Relaxed structures from a DFT study of one Xe atom in phosphosilicate glass with one P to eight Si (modelled as Si32P4O74)

They can include metastable forms, forms that only their symmetry keeps from distorting, and reference structures, such as a clean host or a free molecule. Many lattices were held, and may come from another functional. Learned potentials proposed many of the starting structures, and made any amorphous part.

A cell of the film with one added Xe (74 O, 4 P, 32 Si and 1 Xe atoms), relaxed in r2SCAN+rVV10:
111
Lattice="11.4814 -0.0971 -0.2241 -0.0976 11.6864 0.1578 -0.2229 0.1594 11.5289" pbc="T T T"
O 9.144 8.277 -0.06
O 10.319 3.31 0.015
O 7.75 3.639 0.326
Si 9.197 4.359 0.519
Si 11.242 2.169 0.642
O 3.442 9.481 0.703
O 10.313 0.848 0.883
O 4.327 7.046 0.902
O 2.343 0.005 1.024
O 8.47 10.698 1.01
P 5.893 7.015 1.078
O 0.222 7.867 1.16
O 5.388 0.798 1.318
O 1.304 5.072 1.377
O 6.517 8.288 1.4
O 10.81 10.224 1.495
P 9.681 11.266 1.82
Si 2.821 10.349 1.889
O 9.456 4.793 2.043
O 6.196 5.941 2.151
O 0.359 2.862 2.28
Si 0.158 9.021 2.273
P 1.373 4.071 2.425
O 2.755 3.336 2.529
O 1.696 9.413 2.561
Si 5.043 0.349 2.834
O 5.373 3.736 3.038
O 3.951 10.755 2.96
O 9.334 11.534 3.204
O 10.88 8.415 3.335
Si 6.193 5.043 3.515
Si 3.988 3.11 3.584
Si 9.266 4.857 3.645
O 4.268 1.526 3.673
O 6.321 11.632 3.71
Xe 1.014 0.16 3.818
O 1.056 4.604 3.872
O 7.693 4.677 3.945
O 10.165 3.697 4.345
O 9.773 6.258 4.251
Si 10.673 7.532 4.651
O 5.448 5.706 4.797
O 3.573 3.955 4.908
Si 0.217 3.896 5.097
Si 7.039 11.353 5.11
O 3.079 6.724 5.186
O 7.831 9.954 5.19
O 7.98 0.961 5.41
O 0.937 2.495 5.434
Si 4.006 5.426 5.514
O 0.6 7.193 5.491
O 9.939 8.452 5.732
O 2.052 9.259 6.021
O 10.493 0.974 6.144
Si 2.038 7.617 6.08
O 5.848 11.255 6.247
Si 8.547 9.011 6.285
O 4.903 8.864 6.434
O 0.286 4.697 6.503
Si 8.997 1.414 6.563
Si 0.538 1.5 6.673
O 7.618 7.744 6.671
O 1.479 0.198 6.751
O 8.902 2.995 6.84
P 5.028 10.193 7.019
O 3.911 5.198 7.125
Si 2.14 10.466 7.101
O 3.683 10.959 7.231
O 8.209 5.331 7.617
O 2.246 7.146 7.63
O 8.885 9.848 7.615
O 8.695 0.675 7.98
O 0.642 2.478 7.974
Si 0.415 4.101 8.03
Si 7.611 6.788 7.959
Si 8.927 3.981 8.12
Si 2.912 5.811 8.277
O 5.681 10.228 8.439
O 10.476 4.278 8.546
O 1.629 9.862 8.508
O 6.127 6.641 8.567
Si 9.342 11.011 8.615
O 10.947 11.202 8.617
O 1.703 4.806 8.704
O 8.519 7.467 9.099
O 8.115 3.3 9.344
O 3.831 6.061 9.601
Si 0.771 10.713 9.58
Si 5.428 5.916 9.818
O 1.775 0.248 9.928
O 5.786 4.354 9.891
O 10.901 7.247 10.049
Si 5.333 10.035 10.015
O 9.007 10.699 10.136
O 4.343 8.755 10.178
Si 6.909 3.328 10.424
Si 9.328 7.228 10.456
O 6.169 1.912 10.606
O 4.725 11.386 10.638
O 6.725 9.694 10.686
O 0.407 9.737 10.803
O 2 7.658 10.92
O 3.484 1.862 11.062
O 8.978 5.807 11.097
Si 2.051 1.121 11.247
O 6.061 6.545 11.213
Si 0.487 8.151 11.157
Si 8.198 9.863 11.239
Si 4.927 1.118 11.255
O 0.798 2.124 11.444
Si 3.391 8.288 11.411

A cell of the film with one added Xe (74 O, 4 P, 32 Si and 1 Xe atoms), relaxed in r2SCAN+rVV10:
111
Lattice="11.4814 -0.0971 -0.2241 -0.0976 11.6864 0.1578 -0.2229 0.1594 11.5289" pbc="T T T"
Si 5.206 1.006 -0.066
O 9.001 8.325 0.001
Si 3.5 8.181 0.239
Si 11.244 2.203 0.346
O 7.81 3.565 0.317
Si 9.208 4.373 0.447
O 10.225 0.928 0.479
O 8.297 10.865 0.828
O 2.159 0.143 1.016
P 5.894 7.125 1.066
O 3.092 9.426 1.148
O 1.486 4.851 1.183
O 4.325 7.109 1.181
O 6.473 8.462 1.165
O 0.327 8.281 1.346
O 5.479 0.969 1.53
O 10.561 10.436 1.594
P 9.477 11.552 1.616
O 0.39 2.685 2.041
O 9.517 4.769 1.966
Si 2.57 10.606 2.102
P 1.427 3.865 2.248
O 6.422 6.181 2.177
O 2.756 3.065 2.496
Si -0.018 9.362 2.482
O 9.187 0.413 2.747
O 5.235 3.975 2.791
Si 5.063 0.431 2.999
O 1.342 10.065 2.997
O 3.747 11.067 3.078
Si 6.196 5.122 3.401
O 10.677 8.558 3.436
Si 4.026 3.175 3.514
Si 9.205 4.827 3.545
O 1.02 4.451 3.643
O 7.638 4.55 3.804
O 4.54 1.698 3.876
O 6.172 11.361 3.894
O 9.573 6.287 4.115
O 10.105 3.702 4.272
Si 10.57 7.453 4.598
O 5.486 5.758 4.718
Si 0.196 3.714 4.85
O 3.557 4.031 4.797
O 0.738 2.193 4.949
O 3.051 6.696 5.064
O 8.024 9.844 5.122
O 0.506 6.923 5.228
Si 6.99 11.082 5.237
Si 4.04 5.467 5.418
O 7.744 0.773 5.585
Si 1.878 7.394 5.946
O 9.996 8.219 5.886
O 1.822 9.01 5.855
O 10.312 0.892 5.978
Si 0.416 1.271 6.255
O 0.451 4.423 6.28
Si 8.634 8.941 6.329
O 1.146 11.589 6.276
O 6.001 10.618 6.463
Si 8.876 1.337 6.568
O 3.591 10.803 6.592
Si 2.03 10.331 6.737
O 8.712 2.927 6.765
O 7.598 7.77 6.762
O 3.986 5.244 7.02
O 4.623 8.521 7.032
P 4.792 9.965 7.162
Xe 4.88 2.096 7.452
O 2.023 6.894 7.496
O 0.781 2.184 7.571
O 8.421 5.36 7.632
O 9 9.892 7.568
Si 0.533 3.792 7.79
Si 8.962 3.893 8.044
Si 7.702 6.76 8.016
O 8.788 0.685 8.06
Si 2.89 5.677 8.158
O 10.581 3.932 8.32
O 1.74 9.97 8.286
O 1.805 4.498 8.513
O 6.246 6.497 8.641
O 4.921 10.483 8.629
Si 9.473 11.013 8.612
O 11.074 11.258 8.556
O 8.62 7.522 9.106
O 8.097 3.326 9.305
O 3.793 6.012 9.479
Si 0.925 10.735 9.45
Si 5.372 5.856 9.822
O 1.982 0.204 9.877
O 5.73 4.299 10.003
O 9.171 10.59 10.114
Si 5.174 10.09 10.185
O 6.741 9.789 10.324
Si 6.918 3.292 10.427
O 10.879 7.263 10.376
Si 9.274 7.287 10.549
O 4.227 8.832 10.552
O 0.531 9.738 10.643
O 6.209 1.862 10.678
O 0.79 2.15 11.125
O 8.807 5.856 11.09
Si 8.121 9.917 11.135
O 4.752 11.333 11.101
Si 2.079 1.158 11.174
O 3.537 1.879 11.169
O 5.889 6.551 11.23
O 1.968 7.62 11.185
Si 0.5 8.27 11.322
O 10.17 3.617 11.363

A cell of the film with one added Xe (74 O, 4 P, 32 Si and 1 Xe atoms), relaxed in r2SCAN+rVV10:
111
Lattice="11.5251 -0.2075 0.1174 -0.204 11.3472 0.2688 0.1155 0.2684 11.8634" pbc="T T T"
O 9.001 0.153 0.343
Si 1.623 0.332 0.254
O 1.124 6.018 0.343
Si 7.24 7.066 0.441
P 7.608 0.759 0.776
O 9.54 3.188 0.84
Si 3.085 2.774 1.187
O 1.613 10.229 1.219
O 2.042 1.533 1.262
O 7.941 5.88 1.278
O 7.317 8.406 1.374
O 6.537 10.897 1.486
O 2.409 4.146 1.735
Si 1.918 5.679 1.697
O 3.163 6.714 1.773
O 4.808 8.9 1.912
O 7.972 1.489 2.138
O 4.345 2.454 2.168
Si 6.325 9.423 2.158
Si 9.081 2.698 2.28
O 0.057 8.454 2.629
Si 1.244 9.562 2.637
Si 3.762 7.914 2.671
Si 8.373 5.58 2.802
O 0.858 5.913 2.884
O 8.453 3.97 3.031
O 10.347 2.135 3.105
O 9.784 6.3 3.052
O 2.555 8.828 3.235
Si 11.27 6.795 3.415
O 0.872 10.81 3.596
Si 4.624 2.735 3.732
O 6.584 9.62 3.742
O 5.313 4.178 3.921
O 7.232 6.033 3.872
O 4.509 7.23 3.914
O 5.604 1.652 4.404
O 3.179 2.539 4.498
Si 10.878 2.124 4.627
O 0.792 3.099 4.566
Si 6.354 5.032 4.824
O 11.371 6.861 5.02
O 11.105 0.604 5.122
Si 0.47 10.969 5.137
P 2.126 3.297 5.372
Si 6.554 9.622 5.366
O 9.817 2.911 5.543
Si 4.705 7.234 5.506
O 7.384 4.118 5.649
O 2.48 4.682 5.62
O -0.109 9.577 5.663
O 8.07 9.339 5.844
Si 6.132 1.197 5.865
O 5.473 5.873 5.893
O 5.635 8.45 5.949
O 7.683 1.585 6.11
O 5.919 10.937 6.064
O 1.746 11.313 6.081
O 3.254 7.522 6.171
Si 8.388 3.027 6.278
Si 11.327 7.841 6.269
O 1.935 2.399 6.66
O 5.248 1.951 7.021
O 9.898 7.76 7.009
O 1.039 7.685 7.133
Si 1.834 0.843 7.17
Si 8.823 8.964 7.216
P 2.511 7.38 7.522
Xe 11.414 4.559 7.745
O 9.533 10.341 7.689
O 8.6 3.429 7.821
O 0.424 0.518 7.916
O 2.998 0.485 8.196
O 2.799 6.161 8.256
O 2.905 8.664 8.349
O 7.822 8.464 8.365
Si 5.113 2.546 8.546
O 7.704 5.83 8.639
Si 10.628 10.609 8.824
O 3.726 3.357 8.853
O 6.298 3.558 8.905
Si 7.753 4.237 8.943
O 11.248 9.115 9.156
Si 7.364 7.262 9.317
O 5.754 7.38 9.476
Si 3.726 0.37 9.646
O 5.051 1.274 9.558
O 0.56 7.16 9.891
Si 3.047 8.926 9.959
O 4.006 10.192 10.14
Si 3.395 4.172 10.219
O 9.917 11.127 10.152
O 1.867 4.7 10.255
O 8.437 4.122 10.392
P 0.187 8.616 10.367
O 10.274 2.258 10.533
O 4.5 5.299 10.495
O 1.582 9.309 10.569
Si 4.899 6.813 10.728
O 2.642 0.718 10.784
Si 0.777 5.766 10.766
O 8.002 7.443 10.815
O 3.554 7.691 10.824
O 10.876 4.846 10.94
Si 10.31 0.761 11.132
Si 9.791 3.684 11.121
O 3.613 3.199 11.508
O 7.11 1.884 11.641
O 10.814 8.518 11.619
O 0.178 0.739 11.763
O 5.79 6.956 12.073

A cell of the film with one added Xe (74 O, 4 P, 32 Si and 1 Xe atoms), relaxed in r2SCAN+rVV10:
111
Lattice="11.5251 -0.2075 0.1174 -0.204 11.3472 0.2688 0.1155 0.2684 11.8634" pbc="T T T"
O 8.899 0.199 0.188
Si 1.605 0.336 0.255
O 1.054 5.945 0.329
Si 7.168 7.116 0.457
P 7.544 0.813 0.716
O 9.72 3.188 0.81
O 1.992 1.562 1.247
Si 3.083 2.768 1.24
O 7.87 5.908 1.258
O 1.666 10.261 1.251
O 7.254 8.442 1.403
O 6.508 10.949 1.507
O 2.426 4.159 1.736
Si 1.879 5.666 1.681
O 3.086 6.749 1.755
O 4.763 8.904 1.857
O 7.993 1.572 2.034
Si 9.145 2.729 2.23
Si 6.252 9.471 2.163
O 4.263 2.446 2.317
O 0.236 8.384 2.518
Si 3.768 7.901 2.659
Si 1.341 9.558 2.66
Si 8.398 5.625 2.752
O 0.826 5.838 2.884
O 9.803 6.38 2.92
O 8.53 4.018 2.964
O 10.324 2.109 3.139
Xe 9.424 10.081 3.145
Si 11.294 6.795 3.348
O 2.64 8.855 3.304
O 0.95 10.758 3.668
Si 4.645 2.805 3.845
O 6.378 9.652 3.769
O 5.405 4.225 3.948
O 7.307 6.082 3.87
O 4.524 7.183 3.885
O 5.652 1.713 4.468
O 0.864 2.99 4.491
Si 10.913 2.088 4.641
O 3.281 2.737 4.756
Si 6.442 5.098 4.844
O 11.32 6.94 4.94
O 11.133 0.565 5.151
Si 0.551 10.962 5.203
Si 6.442 9.637 5.391
P 2.04 3.379 5.46
Si 4.648 7.237 5.491
O 9.94 2.945 5.6
O 7.502 4.214 5.672
O 2.158 4.802 5.705
O 2.027 0.107 5.81
O 7.933 9.21 5.842
O 0.1 9.56 5.848
Si 6.208 1.261 5.921
O 5.542 5.951 5.894
O 5.408 8.559 5.968
O 3.165 7.388 6.136
O 6.015 11.005 6.124
O 7.741 1.708 6.204
Si 8.508 3.13 6.326
Si 11.332 7.796 6.274
O 1.785 2.503 6.755
O 9.864 7.742 6.937
O 5.275 1.94 7.067
O 0.937 7.357 7.128
Si 1.806 0.919 7.193
Si 8.771 8.917 7.182
P 2.44 7.213 7.498
O 9.499 10.3 7.622
O 8.801 3.609 7.842
O 0.407 0.454 7.881
O 2.971 0.589 8.22
O 2.84 6.05 8.267
O 2.745 8.559 8.287
O 7.813 8.447 8.375
Si 5.192 2.49 8.603
O 7.662 5.834 8.729
Si 10.604 10.543 8.759
O 3.835 3.333 8.92
O 6.44 3.445 8.893
Si 7.828 4.246 8.982
O 11.204 9.034 9.086
Si 7.318 7.284 9.351
O 5.708 7.42 9.477
Si 3.71 0.354 9.642
O 5.079 1.198 9.587
O 0.61 7.122 9.848
Si 2.954 8.882 9.88
O 3.924 10.144 10.029
O 9.925 11.062 10.107
Si 3.47 4.14 10.275
O 1.935 4.648 10.269
P 0.149 8.558 10.312
O 8.466 4.09 10.448
O 10.312 2.216 10.466
O 4.551 5.294 10.533
O 1.514 9.309 10.535
O 10.93 4.787 10.712
Si 0.822 5.719 10.708
Si 4.854 6.838 10.724
O 2.648 0.709 10.801
O 7.94 7.511 10.842
O 3.469 7.658 10.766
Si 10.301 0.722 11.069
Si 9.871 3.648 11.071
O 10.75 8.419 11.545
O 6.967 1.922 11.622
O 3.693 3.183 11.58
O 0.146 0.68 11.756
O 5.715 7.028 12.081

A cell of the film with one added Xe (74 O, 4 P, 32 Si and 1 Xe atoms), relaxed in r2SCAN+rVV10:
111
Lattice="11.5251 -0.2075 0.1174 -0.204 11.3472 0.2688 0.1155 0.2684 11.8634" pbc="T T T"
Si 1.608 0.399 0.245
O 8.991 0.056 0.311
O 1.095 5.956 0.283
Si 7.229 7.081 0.316
P 7.607 0.711 0.701
O 9.606 3.122 0.799
O 7.919 5.874 1.129
O 7.35 8.421 1.231
O 1.452 10.273 1.175
O 2.198 1.492 1.288
Si 3.147 2.811 1.259
O 6.472 10.879 1.366
Si 1.913 5.652 1.637
O 2.267 4.09 1.696
O 3.266 6.554 1.693
O 4.831 8.818 1.859
Si 6.346 9.389 2.046
O 7.963 1.428 2.07
Si 9.034 2.67 2.222
O 4.343 2.733 2.365
O -0.117 8.425 2.474
Si 1.098 9.493 2.535
Si 8.369 5.549 2.638
Si 3.743 7.832 2.571
O 9.863 6.079 2.82
O 8.301 3.938 2.886
O 0.941 5.999 2.864
O 2.397 8.634 2.965
O 10.259 2.156 3.133
Si 11.225 6.764 3.298
O 6.76 9.588 3.592
O 0.72 10.64 3.619
O 7.359 6.179 3.748
Xe 3.836 11.163 3.82
Si 4.701 3.053 3.913
O 4.442 7.295 3.913
O 5.361 4.51 4.058
O 0.919 2.801 4.45
O 5.831 2.076 4.518
Si 10.886 2.089 4.614
O 3.343 2.874 4.826
Si 6.532 5.306 4.852
O 11.178 6.908 4.895
O 10.946 0.53 5.087
Si 6.701 9.728 5.207
Si 0.353 10.915 5.156
P 1.994 3.35 5.468
Si 4.741 7.459 5.48
O 10.046 3.084 5.576
O 7.613 4.411 5.649
O 1.912 4.776 5.718
O 8.14 9.208 5.731
O 5.5 8.832 5.796
O -0.079 9.522 5.824
O 6.39 11.181 5.818
Si 6.389 1.391 5.87
O 5.738 6.256 5.904
O 1.632 11.407 6.034
O 3.295 7.552 6.204
Si 11.281 7.737 6.246
O 7.867 1.906 6.251
Si 8.622 3.327 6.314
O 1.797 2.444 6.756
O 0.992 7.363 7.002
O 9.87 7.653 7.029
O 5.374 1.797 7.077
Si 1.76 0.854 7.173
Si 8.802 8.875 7.161
P 2.466 7.239 7.48
O 9.472 10.242 7.731
O 8.902 3.79 7.834
O 0.382 0.417 7.919
O 2.962 0.491 8.16
O 2.858 6.035 8.186
O 7.679 8.413 8.2
O 2.662 8.543 8.359
Si 5.273 2.379 8.601
O 7.446 5.808 8.64
Si 10.622 10.472 8.825
O 3.933 3.263 8.914
O 6.561 3.287 8.881
Si 7.828 4.276 8.958
O 11.232 8.957 9.087
Si 7.213 7.289 9.228
O 5.621 7.51 9.431
Si 3.668 0.303 9.615
O 5.071 1.095 9.583
O 0.571 6.994 9.788
Si 2.884 8.815 9.954
O 3.829 10.093 10.108
Si 3.558 4.107 10.247
O 2.024 4.62 10.239
O 10.043 10.954 10.231
P 0.094 8.413 10.301
O 10.06 2.15 10.415
O 8.485 4.254 10.424
O 4.642 5.274 10.423
O 1.439 9.158 10.638
Si 0.859 5.629 10.694
Si 4.856 6.825 10.683
O 7.935 7.484 10.677
O 2.601 0.729 10.75
O 11.025 4.594 10.775
O 3.439 7.577 10.798
Si 10.297 0.717 11.111
Si 9.802 3.609 11.066
O 10.641 8.21 11.488
O 7.172 1.872 11.558
O 3.78 3.22 11.602
O 0.173 0.974 11.78
O 5.765 7.006 12.005

A cell of the film with one added Xe (74 O, 4 P, 32 Si and 1 Xe atoms), relaxed in r2SCAN+rVV10:
111
Lattice="11.5251 -0.2075 0.1174 -0.204 11.3472 0.2688 0.1155 0.2684 11.8634" pbc="T T T"
O 8.86 0.093 0.308
O 11.427 0.431 0.272
Si 1.492 0.46 0.337
O 1.081 5.912 0.285
Si 7.204 7.152 0.368
P 7.542 0.811 0.799
O 9.654 3.128 0.83
O 7.899 5.976 1.223
O 7.305 8.527 1.25
O 1.559 10.346 1.246
O 2.034 1.625 1.316
Si 3.128 2.824 1.269
O 6.403 10.995 1.496
Si 1.893 5.714 1.657
O 3.075 6.823 1.737
O 2.485 4.225 1.757
O 4.808 8.922 1.978
Si 6.322 9.481 2.118
O 7.998 1.496 2.154
Si 9.095 2.721 2.269
O 4.285 2.489 2.365
O 0.058 8.463 2.491
Si 1.198 9.606 2.629
Si 8.351 5.642 2.731
Si 3.711 7.961 2.691
O 0.815 5.921 2.829
O 8.433 4.027 2.931
O 9.766 6.347 2.982
O 10.3 2.167 3.176
O 2.525 8.916 3.239
Si 11.251 6.835 3.332
O 0.723 10.773 3.64
O 6.723 9.661 3.67
O 7.244 6.114 3.829
Si 4.632 2.825 3.907
O 4.385 7.216 3.944
O 5.397 4.236 4.017
O 5.614 1.721 4.541
O 0.852 2.947 4.526
Si 10.871 2.114 4.676
O 3.265 2.771 4.814
Si 6.438 5.142 4.865
O 11.377 6.976 4.92
O 10.99 0.571 5.17
Si 0.415 10.981 5.195
Si 6.692 9.65 5.289
P 2.003 3.382 5.506
Si 4.708 7.322 5.514
O 9.946 3.02 5.635
O 7.536 4.308 5.695
O 1.923 0.137 5.759
O 2.079 4.807 5.761
O 5.62 8.59 5.821
O 8.181 9.233 5.757
Si 6.248 1.235 5.948
O 5.545 6.001 5.913
O 0.015 9.58 5.872
O 6.224 11.002 6.029
O 7.739 1.794 6.226
O 3.311 7.599 6.288
Si 11.381 7.79 6.277
Si 8.514 3.204 6.359
O 1.75 2.494 6.799
O 9.945 7.654 6.991
O 1.029 7.401 7.1
Si 1.736 0.895 7.18
O 5.285 1.755 7.16
Si 8.835 8.822 7.172
P 2.502 7.308 7.578
O 9.454 10.186 7.807
O 0.346 0.405 7.868
O 8.803 3.641 7.885
O 7.726 8.211 8.141
O 2.893 0.53 8.21
O 2.911 6.123 8.306
O 2.67 8.628 8.445
Si 5.161 2.408 8.653
O 7.391 5.705 8.711
O 3.891 3.4 8.881
Si 10.633 10.462 8.86
O 6.501 3.208 8.98
Si 7.774 4.178 9.026
O 11.247 8.95 9.115
Si 7.207 7.205 9.259
O 5.62 7.477 9.458
Si 3.48 0.396 9.713
O 4.835 1.248 9.741
O 0.554 6.992 9.805
Xe 6.937 10.729 9.813
Si 2.829 8.879 10.055
O 1.971 4.604 10.23
Si 3.516 4.146 10.272
P 0.049 8.39 10.335
O 3.683 10.209 10.268
O 10.149 10.948 10.303
O 10.085 2.126 10.461
O 8.456 4.186 10.477
O 4.578 5.312 10.561
Si 0.824 5.619 10.693
Si 4.838 6.866 10.739
O 7.908 7.452 10.715
O 1.37 9.134 10.745
O 2.334 0.835 10.758
O 10.98 4.607 10.752
O 3.443 7.651 10.857
Si 9.802 3.589 11.095
Si 10.247 0.699 11.191
O 10.554 8.154 11.482
O 3.722 3.2 11.596
O 7.075 2.018 11.719
O 5.736 7.083 12.066

A cell of the film with one added Xe (74 O, 4 P, 32 Si and 1 Xe atoms), relaxed in r2SCAN+rVV10:
111
Lattice="11.5615 0.1275 0.0346 0.1273 11.7925 -0.2104 0.0342 -0.2102 11.7808" pbc="T T T"
O 9.849 3.421 0.214
O 5.096 10.461 0.213
O 9.383 8.411 0.379
O 1.626 10.814 0.865
Xe 7.271 1.092 1.094
O 11.103 6.66 1.242
O 3.717 3.678 1.292
O 1.653 5.327 1.45
O 5.779 8.198 1.61
Si 5.05 9.646 1.586
Si 9.824 7.614 1.697
Si 9.913 3.459 1.852
O 4.014 6.297 2.026
O 3.519 9.381 2.023
Si 3.12 4.965 2.107
P 0.335 5.657 2.236
O 11.166 4.39 2.288
Si 2.202 10.277 2.273
O 10.192 1.992 2.422
O 8.516 4.052 2.389
O 8.74 6.699 2.417
O 6.411 5.715 2.631
Si 5.375 6.952 2.591
O 5.753 10.689 2.626
O 10.587 11.207 2.741
O 10.259 8.617 2.849
Si 7.956 5.447 3.005
O 1.072 9.415 2.999
O 2.656 11.513 3.209
Si 11.087 9.822 3.437
Si 10.444 0.892 3.581
O 0.484 6.239 3.56
O 8.012 10.036 3.621
O 2.888 4.645 3.658
P 6.73 10.692 3.834
O 5.238 7.604 4.08
O 0.339 1.008 4.187
O 2.703 2.184 4.185
O 6.688 0.424 4.41
Si 1.928 0.803 4.439
O 8.126 5.306 4.606
O 9.293 0.995 4.721
Si 2.353 3.639 4.786
O 11.018 9.997 5.048
O 5.862 10.075 4.979
O 7.473 2.819 5.249
O 0.785 3.705 5.17
Si 7.808 1.247 5.272
Si 5.607 8.501 5.369
Si 8.309 4.147 5.715
O 1.832 9.086 5.802
O 9.855 3.722 5.853
O 2.151 0.414 5.997
O 6.937 7.947 6.085
O 3.164 3.93 6.153
O 2.791 6.566 6.166
Si 0.383 9.632 6.315
Si 11.339 3.434 6.414
O 4.38 8.6 6.398
Si 2.85 8.127 6.601
O 7.569 0.671 6.797
O 0.081 1.792 6.867
Si 3.511 5.31 6.899
O 5.123 5.47 6.854
O 7.665 4.701 7.087
Si 1.131 0.629 7.248
O 0.499 10.994 7.2
O 11.333 8.636 7.306
O 9.096 7.408 7.514
Si 7.565 7.889 7.571
O 11.625 4.368 7.689
Si 6.385 5.323 7.849
O 2.45 8.272 8.15
P 7.983 1.23 8.203
O 9.097 2.162 8.159
Si 10.413 7.847 8.336
O 7.496 9.332 8.266
O 3.009 5.274 8.419
O 6.739 6.79 8.43
O 1.979 1.028 8.578
O 6.65 1.826 8.818
O 11.146 6.56 8.936
O 8.227 -0.053 9.044
O 5.992 4.372 9.088
Si 11.34 4.984 9.13
Si 7.505 10.461 9.399
O 10.073 8.767 9.602
O 5.981 10.883 9.641
Si 2.593 8.412 9.735
O 10.036 4.259 9.785
Si 6.447 3.064 9.884
Si 2.498 5.413 9.935
O 4.073 9.004 10.014
O 1.055 4.679 10.069
Si 2.253 0.826 10.163
O 3.579 11.571 10.218
O 1.452 9.388 10.319
O 2.426 6.955 10.399
Si 4.676 10.431 10.462
O 7.902 3.264 10.575
O 0.89 0.212 10.795
O 8.224 10.042 10.778
O 2.705 2.188 10.915
O 3.57 4.681 10.867
O 5.301 2.708 10.963
P 9.098 4.165 11.019
Si 9.658 9.329 11.048
Si 0.825 10.546 11.267
Si 3.832 3.213 11.465
O 10.818 10.358 11.526
O 8.688 5.448 11.578

A cell of the film with one added Xe (74 O, 4 P, 32 Si and 1 Xe atoms), relaxed in r2SCAN+rVV10:
111
Lattice="11.5615 0.1275 0.0346 0.1273 11.7925 -0.2104 0.0342 -0.2102 11.7808" pbc="T T T"
O 10.84 10.521 -0.155
O 9.311 8.385 0.234
O 5.027 10.619 0.294
O 9.928 3.045 0.35
O 1.751 10.585 0.876
O 3.515 3.837 1.187
O 10.806 6.481 1.196
O 1.508 5.519 1.456
O 5.696 8.197 1.507
Si 9.745 7.686 1.623
Si 5.151 9.725 1.611
Si 9.853 3.412 1.908
Xe 6.087 2.054 1.971
O 8.561 4.335 2.124
Si 2.958 5.072 2.09
O 3.903 6.372 2.062
P 0.144 5.611 2.218
O 11.213 4.239 2.263
O 3.714 9.6 2.339
O 8.547 6.968 2.407
Si 2.274 10.336 2.381
O 6.25 10.598 2.438
O 6.343 5.738 2.526
Si 5.313 6.986 2.538
O 10.424 8.739 2.578
O 9.814 2.046 2.744
Si 7.905 5.583 2.916
O 10.707 11.293 2.95
O 1.175 9.469 3.151
O 2.529 11.715 3.175
O 0.147 6.219 3.54
Si 11.15 9.817 3.483
O 2.68 4.693 3.614
Si 10.407 0.967 3.799
O 8.303 9.939 3.793
P 7.022 10.629 3.779
O 5.295 7.613 4.041
O 0.311 1.325 4.205
O 6.942 0.364 4.296
O 2.745 2.273 4.343
Si 1.864 0.945 4.493
O 8.109 5.308 4.486
O 5.98 10.09 4.806
Si 2.383 3.747 4.877
O 9.387 0.921 5.064
O 10.979 9.731 5.094
O 7.528 2.824 5.171
Si 7.834 1.253 5.325
Si 5.669 8.561 5.291
O 0.889 3.825 5.481
Si 8.304 4.19 5.647
O 9.873 3.826 5.778
O 1.888 9.184 5.834
O 1.991 0.433 6.024
O 3.41 4.117 6.064
O 6.943 7.984 6.079
O 2.954 6.704 6.154
O 4.453 8.797 6.298
Si 0.39 9.551 6.351
Si 11.267 3.474 6.524
Si 2.966 8.264 6.589
O 7.24 0.689 6.76
O 11.499 1.928 6.95
O 7.602 4.828 6.951
Si 3.524 5.428 6.978
O 0.336 10.961 7.167
Si 0.96 0.608 7.282
O 5.08 5.59 7.34
O 9.194 7.647 7.358
O 11.582 8.493 7.417
Si 7.645 8.022 7.529
O 8.673 2.388 7.866
O 11.334 4.316 7.885
Si 6.536 5.424 8.001
P 7.696 1.33 8.11
O 2.68 8.392 8.155
O 7.532 9.462 8.228
O 2.624 5.294 8.303
Si 10.438 7.885 8.354
O 6.976 6.901 8.488
O 1.805 0.959 8.623
O 6.401 1.881 8.825
O 8.103 0.119 8.983
O 10.831 6.526 9.1
O 6.466 4.497 9.315
Si 11.119 4.966 9.316
Si 7.511 10.572 9.384
O 10.104 8.916 9.539
Si 2.609 8.476 9.742
O 5.973 10.874 9.695
O 10.201 1.754 9.936
Si 2.32 5.463 9.873
Si 6.519 3.051 9.987
O 9.865 4.294 10.136
Si 2.205 0.838 10.186
O 0.902 4.737 10.177
O 4.061 9.015 10.208
O 1.436 9.469 10.224
O 3.578 11.613 10.162
O 2.299 7.009 10.329
Si 4.654 10.486 10.521
P 9.542 2.835 10.641
O 7.956 2.834 10.743
O 3.51 4.755 10.679
O 8.298 10.218 10.749
O 2.69 2.247 10.823
O 0.953 0.236 11.014
O 5.264 2.869 10.973
Si 9.681 9.402 11.012
Si 0.876 10.516 11.331
Si 3.753 3.328 11.378
